Relaxed crystal structures

Mg2TiO4 (I4/mmm), relaxed in r2SCAN:
{"group": "I4/mmm", "cell": {"a": 3.797, "c": 10.739}, "sites": [["Mg", "4e", 0, 0, 0.3544], ["Ti", "2a", 0, 0, 0], ["O", "4c", 0, 0.5, 0], ["O", "4e", 0, 0, 0.1778]]}

Mg2GeO4 (I4/mmm), relaxed in r2SCAN:
{"group": "I4/mmm", "cell": {"a": 3.673, "c": 10.645}, "sites": [["Mg", "4e", 0, 0, 0.3521], ["Ge", "2a", 0, 0, 0], ["O", "4c", 0, 0.5, 0], ["O", "4e", 0, 0, 0.1728]]}
